Relaxed structures from a DFT study of these cases:
- an O vacancy near the interface of amorphous Al2O3 on amorphous InGaZnO4
- an O vacancy with added Cl near the interface of amorphous Al2O3 on amorphous InGaZnO4

They can include metastable forms and reference structures, such as a clean host or a free molecule. Learned potentials proposed many of the starting structures, and made any amorphous part.

A periodic cell (Al52ClGa20In20O157Zn20, charge +1), relaxed in HSE06:
270
Lattice="11 0 0 0 11 0 0 0 25.6374" pbc="T T T"
O 7.585 9.474 0.216
O 0.269 9.915 0.231
Ga 8.312 3.761 0.3
In 2.596 3.957 0.484
O 5.701 7.2 0.632
Zn 6.946 0.241 0.674
Zn 3.562 0.548 0.672
In 9.412 9.083 1.038
Ga 5.695 5.316 1.054
O 8.992 5.332 1.075
In 10.961 6.143 1.15
In 3.584 7.523 1.062
O 1.399 7.719 1.123
O 5.855 3.239 1.163
O 3.844 5.4 1.294
O 3.075 2.214 1.634
O 9.089 2.686 1.608
Zn 10.996 2.895 1.613
O 3.332 9.83 1.603
O 0.4 0.966 1.727
Zn 1.455 9.651 1.824
O 0.919 4.482 2.177
O 5.813 0.298 2.334
O 9.634 7.551 2.515
O 8.779 10.596 2.452
Ga 5.786 2.123 2.551
O 6.377 5.584 2.847
Zn 8.436 5.815 2.915
Ga 10.345 0.311 3.06
O 4.284 7.713 3.066
Ga 2.835 2.029 3.426
Zn 8.829 2.881 3.501
O 0.374 9.735 3.475
In 4.247 9.891 3.483
O 1.026 6.72 3.701
O 7.136 2.088 3.811
O 4.586 2.691 3.865
Zn 4.964 4.702 3.941
Ga 10.717 7.988 3.948
Ga 1.324 4.879 3.959
In 7.353 10.927 4.101
O 2.899 0.375 4.174
Zn 2.851 7.121 4.22
O 1.628 3.014 4.347
O 9.293 4.563 4.256
In 6.008 7.346 4.26
O 6.002 9.405 4.424
O 10.087 1.466 4.47
O 3.183 5.194 4.553
O 7.883 6.924 4.991
Zn 1.566 10.19 5.008
O 2.918 8.831 5.097
Ga 5.71 2.435 5.466
O 6.143 4.248 5.506
O 8.715 10.074 5.47
Zn 0.103 2.95 5.631
O 10.607 8.127 5.747
O 6.595 0.92 5.93
O 0.822 4.906 5.879
In 8.221 5.03 5.933
O 5.043 6.848 6.088
In 2.761 4.038 6.345
In 9.731 0.54 6.454
In 8.624 8.245 6.542
O 4.143 2.34 6.553
Zn 0.24 6.534 6.709
O 0.769 10.739 6.699
In 3.82 8.272 6.881
Zn 2.741 0.951 7.003
O 9.73 2.591 7.033
O 1.48 2.515 7.132
O 4.157 10.392 7.21
Zn 5.593 5.363 7.309
O 9.345 6.331 7.368
O 1.694 7.691 7.596
In 6.341 10.841 7.629
O 7.417 4.411 7.752
O 7.039 8.857 7.787
Ga 0.767 9.297 7.869
O 3.95 4.495 7.986
O 8.409 0.429 8.136
In 8.071 2.556 8.478
Ga 4.373 2.717 8.522
O 6.052 1.884 8.642
O 10.09 9.081 8.645
In 0.213 3.01 8.739
O 3.295 1.165 9.038
Zn 8.498 5.514 8.997
O 4.168 8.331 8.968
Ga 3.824 10.233 9.063
O 5.887 6.084 9.193
O 1.939 9.792 9.282
In 6.26 8.092 9.544
O 10.919 1.142 9.613
O 9.415 3.803 9.616
Zn 2.218 7.622 9.568
O 5.585 10.369 9.819
O 1.607 3.904 9.952
In 9.345 10.912 9.959
Zn 1.645 0.538 10.094
Ga 9.915 7.917 10.131
O 8.256 7.061 10.227
Ga 4.671 5.298 10.319
O 4.47 3.43 10.353
O 0.422 6.943 10.354
Zn 6.123 1.329 10.526
O 8.075 1.497 10.59
O 3.197 6.437 10.724
Ga 2.803 3.064 11.152
O 9.703 9.371 11.312
In 1.062 5.333 11.522
O 2.195 1.422 11.688
In 9.24 2.837 11.658
O 3.197 9.239 11.781
O 5.442 6.011 11.933
Ga 4.2 7.536 11.942
Zn 4.811 10.29 11.874
Zn 7.493 6.26 12.034
O 5.798 8.602 12.075
O 5.319 1.042 12.212
O 10.962 3.661 12.251
O 2.68 4.319 12.447
O 8.158 4.489 12.429
O 10.138 1.116 12.83
Ga 0.97 1.29 13.055
Ga 9.755 8.924 13.111
O 8.217 7.799 13.231
Ga 2.219 9.131 13.343
O 0.527 8.27 13.427
Zn 3.903 5.293 13.452
O 3.339 7.258 13.535
O 0.542 5.63 13.614
Cl 5.527 3.665 13.668
Ga 6.156 1.319 13.777
Ga 6.641 8.597 13.801
O 1.54 10.776 13.94
O 7.799 2.142 13.958
Al 0.124 3.99 14.03
Al 7.926 3.991 14.091
O 1.08 2.549 14.345
O 6.471 10.387 14.279
O 9.511 9.923 14.607
Al 0.631 6.969 14.656
In 9.408 1.034 14.862
O 9.536 3.808 14.861
O 7.459 5.495 15.029
O 3.083 9.203 15.07
O 5.76 7.646 15.242
O 4.138 5.723 15.438
Al 3.644 7.519 15.383
O 5.438 1.395 15.533
O 10.194 7.239 15.605
O 1.972 6.754 15.732
Al 1.972 10.444 15.688
O 3.108 3.42 15.89
Al 5.845 5.712 15.855
Al 8.638 6.481 16.042
Al 6.331 10.94 15.983
Al 1.453 2.534 16.108
O 0.711 4.275 16.14
Al 9.83 8.978 16.082
Al 2.462 5.052 16.166
O 2.29 1.009 16.332
O 8.012 0.249 16.395
Al 4.632 2.744 16.433
O 8.196 8.23 16.382
O 0.473 9.674 16.392
O 10.594 1.885 16.481
Al 9.899 3.592 16.691
O 5.806 4.083 16.726
O 5.54 9.699 16.879
Al 6.534 8.191 16.975
O 8.959 5.147 17.186
O 8.139 2.812 17.262
O 3.941 7.662 17.32
O 6.674 6.375 17.367
Al 7.324 4.316 17.613
O 2.74 10.155 17.68
Al 7.992 1.192 17.879
O 2.544 5.227 17.918
Al 4.183 9.29 17.905
O 4.317 1.957 17.966
O 1.575 2.588 18.099
Al 0.991 9.593 18.104
Al 2.665 1.062 18.171
Al 2.739 6.885 18.395
O 10.361 3.526 18.524
O 6.514 0.54 18.623
O 1.387 7.963 18.594
O 10.204 9.107 18.586
Al 10.945 1.81 18.702
Al 1.175 4.315 18.677
O 6.762 8.464 18.75
O 0.909 0.213 18.857
O 9.387 0.864 18.866
O 0.141 5.76 18.912
Al 9.487 5.054 19.234
Al 7.231 6.76 19.178
O 7.486 4.746 19.325
O 8.965 6.83 19.347
Al 10.709 7.446 19.302
Al 5.144 1.505 19.488
O 4.572 9.335 19.661
Al 9.515 10.311 19.691
Al 6.405 9.946 19.814
O 3.378 0.863 19.898
O 3.487 6.749 19.986
O 1.895 4.262 20.378
O 5.971 6.375 20.371
O 0.498 1.921 20.482
O 6.018 2.798 20.463
O 8.017 10.173 20.516
Al 1.001 0.2 20.749
Al 6.17 4.614 20.804
Al 4.879 7.757 20.777
O 5.612 0.347 20.878
O 2.082 9.758 20.867
O 9.793 4.707 20.958
O 0.125 7.476 21.025
Al 3.775 10.451 20.972
Al 2.975 5.482 21.093
O 10.472 10.373 21.114
Al 1.331 3.014 21.506
O 6.234 8.781 21.467
O 4.399 4.564 21.649
Al 6.627 1.659 21.826
Al 0.082 5.783 21.829
Al 1.678 8.178 21.791
O 3.64 8.278 22.018
Al 7.617 9.624 22.148
O 1.852 6.298 22.178
O 8.284 2.349 22.256
O 7.206 4.854 22.309
Al 8.89 4.203 22.402
O 2.713 2.457 22.519
O 1.022 0.468 22.558
O 0.466 3.996 22.651
O 3.893 10.949 22.763
Al 4.168 3.36 22.923
Al 10.627 10.245 22.896
O 7.016 0.111 23.012
O 9.079 9.082 23.002
O 5.628 2.385 23.131
O 9.802 5.939 23.097
Al 2.49 0.855 23.321
O 0.781 8.86 23.287
O 5.053 6.47 23.58
Al 4.165 7.933 23.642
Al 6.595 5.77 23.706
Al 5.375 10.852 23.739
Al 9.298 7.464 23.763
Al 8.718 1.73 23.873
O 10.008 0.539 24.188
O 9.331 3.547 24.205
O 7.598 7.171 24.188
O 5.38 9.146 24.246
Al 0.114 3.939 24.337
O 4.084 3.483 24.684
O 2.847 8.062 24.771
O 2.156 0.531 24.974
Al 5.733 2.649 25.021
Al 1.055 8.399 25.016
O 6.707 4.625 25.097
O 5.214 0.82 25.231
O 7.518 1.967 25.179
O 1.016 5.138 25.225
O 10.282 7.664 25.229
Al 6.57 8.226 25.185
O 0.594 2.574 25.334
Al 0.448 0.748 25.495

A periodic cell (Al52ClGa20In20O157Zn20, charge +1), relaxed in HSE06:
270
Lattice="11 0 0 0 11 0 0 0 25.6374" pbc="T T T"
O 7.584 9.474 0.218
O 0.269 9.915 0.229
Ga 8.303 3.759 0.3
In 2.588 3.953 0.483
O 5.689 7.197 0.618
Zn 6.953 0.246 0.668
Zn 3.568 0.543 0.674
Ga 5.689 5.316 1.047
In 9.411 9.08 1.04
O 8.982 5.328 1.075
In 3.574 7.516 1.063
O 1.391 7.717 1.126
O 5.858 3.241 1.159
In 10.953 6.141 1.162
O 3.839 5.394 1.293
O 3.08 2.213 1.628
O 9.083 2.677 1.601
Zn 10.988 2.892 1.614
O 3.332 9.824 1.596
O 0.404 0.965 1.727
Zn 1.456 9.65 1.823
O 0.909 4.475 2.181
O 5.814 0.294 2.323
O 8.778 10.597 2.441
Ga 5.778 2.118 2.541
O 9.636 7.547 2.518
O 6.369 5.581 2.836
Zn 8.429 5.813 2.916
Ga 10.347 0.303 3.054
O 4.272 7.705 3.059
Ga 2.832 2.018 3.417
Zn 8.824 2.868 3.493
O 0.372 9.728 3.473
In 4.241 9.878 3.478
O 1.026 6.71 3.708
O 7.127 2.084 3.805
O 4.581 2.679 3.858
Zn 4.948 4.693 3.92
Ga 1.309 4.867 3.964
Ga 10.722 7.981 3.953
In 7.353 10.917 4.088
O 2.896 0.362 4.156
O 9.299 4.55 4.239
Zn 2.857 7.103 4.233
In 6.005 7.339 4.239
O 1.623 2.995 4.342
O 6.003 9.397 4.407
O 10.078 1.451 4.462
O 3.169 5.17 4.543
O 7.879 6.903 4.97
Zn 1.569 10.188 5.003
O 2.914 8.825 5.095
Ga 5.722 2.416 5.448
O 8.717 10.043 5.444
O 6.134 4.238 5.48
Zn 0.108 2.913 5.629
O 10.611 8.109 5.755
O 6.616 0.906 5.925
O 0.813 4.876 5.882
In 8.23 5.011 5.915
O 5.005 6.839 6.036
In 2.756 3.995 6.329
In 9.734 0.5 6.437
O 4.162 2.299 6.544
In 8.619 8.219 6.527
Zn 0.247 6.512 6.717
O 0.765 10.713 6.694
In 3.799 8.248 6.884
Zn 2.756 0.919 7.032
O 9.756 2.54 7.036
O 1.492 2.469 7.125
Zn 5.572 5.329 7.221
O 4.159 10.371 7.228
O 9.338 6.309 7.352
O 1.701 7.662 7.606
In 6.344 10.803 7.612
O 7.432 4.346 7.707
O 7.03 8.821 7.762
O 3.95 4.46 7.949
Ga 0.772 9.262 7.851
O 8.418 0.389 8.124
In 8.077 2.512 8.452
Ga 4.411 2.691 8.496
O 6.068 1.818 8.638
O 10.101 9.067 8.645
In 0.226 2.982 8.733
Zn 8.46 5.491 8.964
O 4.163 8.3 8.962
O 3.317 1.152 9.076
O 5.894 6.044 9.051
Ga 3.845 10.209 9.09
O 1.946 9.785 9.257
In 6.245 8.023 9.515
O 9.407 3.779 9.58
Zn 2.261 7.68 9.638
O 10.925 1.144 9.672
O 5.612 10.301 9.837
O 1.648 3.883 9.906
In 9.355 10.883 9.938
Zn 1.643 0.487 10.128
Ga 9.938 7.903 10.129
O 8.277 7.052 10.196
O 4.52 3.421 10.303
Ga 4.71 5.294 10.261
O 0.464 6.967 10.376
Zn 6.146 1.24 10.524
O 8.092 1.466 10.598
O 3.205 6.385 10.747
Ga 2.846 3.002 11.054
O 9.712 9.363 11.312
In 1.222 5.37 11.488
In 9.257 2.861 11.594
O 2.202 1.409 11.701
O 5.605 6.134 11.699
O 3.158 9.207 11.728
Zn 4.747 10.265 11.926
Zn 7.557 6.294 12.019
O 10.965 3.766 12.139
Ga 4.225 7.395 12.074
O 5.328 1.014 12.221
O 5.704 8.626 12.267
O 2.771 4.248 12.367
O 8.232 4.516 12.442
O 10.171 1.24 12.888
Ga 1.01 1.308 13.098
Ga 9.761 8.911 13.111
O 8.218 7.816 13.25
Ga 2.252 9.099 13.341
Cl 5.594 3.739 13.441
O 0.518 8.263 13.428
O 3.21 7.328 13.575
O 0.758 5.574 13.683
Ga 6.169 1.357 13.775
Al 0.08 3.998 13.876
Ga 6.651 8.639 13.857
O 1.547 10.776 13.95
O 7.802 2.197 14.022
Zn 3.511 4.41 14.019
Al 7.975 4.029 14.1
O 1.127 2.665 14.339
O 6.522 10.444 14.324
O 9.517 9.936 14.596
Al 0.675 6.973 14.652
In 9.38 1.029 14.873
O 9.6 3.92 14.866
O 7.452 5.505 15.034
O 3.107 9.245 15.115
O 5.759 7.651 15.278
O 4.095 5.738 15.45
Al 3.612 7.533 15.376
O 5.425 1.448 15.527
O 10.2 7.238 15.56
Al 1.977 10.465 15.7
O 3.122 3.491 15.817
Al 5.823 5.764 15.836
O 1.94 6.81 15.837
Al 8.652 6.489 16.023
Al 6.332 10.992 16.013
Al 1.383 2.548 16.14
Al 9.843 8.977 16.058
O 2.285 1.056 16.322
Al 2.411 5.132 16.287
O 8.018 0.283 16.423
O 10.581 1.927 16.426
O 0.751 4.29 16.42
O 8.207 8.232 16.383
O 0.468 9.695 16.405
Al 4.642 2.766 16.464
Al 9.896 3.625 16.719
O 5.795 4.112 16.686
O 5.55 9.728 16.888
Al 6.538 8.206 16.985
O 8.961 5.178 17.192
O 8.128 2.854 17.253
O 3.95 7.683 17.341
O 6.666 6.377 17.378
Al 7.311 4.372 17.595
O 2.733 10.192 17.687
Al 7.992 1.239 17.896
Al 4.18 9.318 17.898
O 4.29 2.003 17.983
O 2.611 5.245 18.007
O 1.564 2.574 18.138
Al 0.98 9.606 18.12
Al 2.649 1.07 18.191
Al 2.759 6.926 18.437
O 6.5 0.582 18.611
O 10.326 3.518 18.562
Al 1.143 4.338 18.619
O 1.392 7.984 18.619
O 10.203 9.115 18.606
Al 10.942 1.831 18.791
O 6.771 8.482 18.753
O 0.894 0.222 18.886
O 9.385 0.886 18.881
O 0.117 5.778 18.885
Al 7.227 6.776 19.189
O 7.477 4.758 19.323
Al 9.473 5.067 19.253
Al 10.703 7.456 19.315
O 8.957 6.842 19.38
Al 5.134 1.521 19.5
O 4.572 9.349 19.66
Al 9.512 10.324 19.699
Al 6.399 9.958 19.818
O 3.383 0.865 19.903
O 3.485 6.784 20.029
O 1.853 4.291 20.371
O 5.966 6.388 20.378
O 0.49 1.918 20.536
O 6.015 2.81 20.465
O 8.01 10.197 20.515
Al 0.993 0.194 20.781
Al 6.164 4.625 20.803
Al 4.881 7.77 20.799
O 5.617 0.359 20.878
O 2.075 9.761 20.87
O 9.795 4.714 20.97
O 0.132 7.469 21.033
Al 3.77 10.447 20.982
Al 2.961 5.486 21.091
O 10.457 10.378 21.132
Al 1.331 3.043 21.512
O 6.238 8.795 21.469
O 4.386 4.563 21.638
Al 6.627 1.67 21.827
Al 0.089 5.784 21.845
Al 1.68 8.18 21.8
O 3.645 8.325 22.03
Al 7.62 9.639 22.149
O 1.862 6.309 22.198
O 8.283 2.357 22.255
O 7.2 4.862 22.308
Al 8.884 4.214 22.409
O 2.706 2.463 22.517
O 1.023 0.447 22.584
O 0.474 4.016 22.666
O 3.896 10.968 22.765
Al 4.163 3.365 22.92
Al 10.621 10.24 22.913
O 7.018 0.121 23.017
O 9.072 9.084 23.008
O 5.626 2.395 23.129
O 9.798 5.942 23.105
Al 2.49 0.864 23.329
O 0.771 8.85 23.293
O 5.047 6.481 23.552
Al 4.161 7.944 23.649
Al 6.586 5.778 23.702
Al 5.376 10.86 23.74
Al 9.291 7.466 23.769
Al 8.715 1.734 23.871
O 10.001 0.541 24.195
O 9.327 3.551 24.205
O 7.591 7.174 24.189
Al 0.107 3.947 24.347
O 5.378 9.155 24.251
O 4.078 3.488 24.681
O 2.841 8.06 24.774
O 2.159 0.54 24.982
Al 5.729 2.656 25.017
Al 1.049 8.393 25.021
O 6.696 4.628 25.089
O 5.215 0.827 25.23
O 7.515 1.973 25.175
O 1.01 5.144 25.235
O 10.273 7.663 25.235
Al 6.566 8.232 25.186
O 0.592 2.578 25.335
Al 0.449 0.749 25.495
